Relaxed crystal structures

La3Zn2Ga9 (Immm), relaxed in r2SCAN:
{"group": "Immm", "cell": {"a": 4.341, "b": 10.046, "c": 12.959}, "sites": [["La", "2a", 0, 0, 0], ["La", "4i", 0, 0, 0.3204], ["Zn", "4h", 0, 0.2237, 0.5], ["Ga", "2d", 0.5, 0, 0.5], ["Ga", "8l", 0, 0.272, 0.1413], ["Ga", "8l", 0, 0.3699, 0.3362]]}

Y3Ag3Ga8 (Immm), relaxed in PBEsol:
{"group": "Immm", "cell": {"a": 4.261, "b": 9.429, "c": 12.755}, "sites": [["Y", "2a", 0, 0, 0], ["Y", "4i", 0, 0, 0.3002], ["Ag", "2d", 0.5, 0, 0.5], ["Ag", "4h", 0, 0.197, 0.5], ["Ga", "8l", 0, 0.282, 0.1417], ["Ga", "8l", 0, 0.3689, 0.3406]]}

Lu3Pd2Ga9 (Immm), relaxed in PBEsol:
{"group": "Immm", "cell": {"a": 4.197, "b": 9.322, "c": 12.199}, "sites": [["Lu", "2a", 0, 0, 0], ["Lu", "4i", 0, 0, 0.2985], ["Pd", "4h", 0, 0.1812, 0.5], ["Ga", "2d", 0.5, 0, 0.5], ["Ga", "8l", 0, 0.2829, 0.1389], ["Ga", "8l", 0, 0.3678, 0.3459]]}
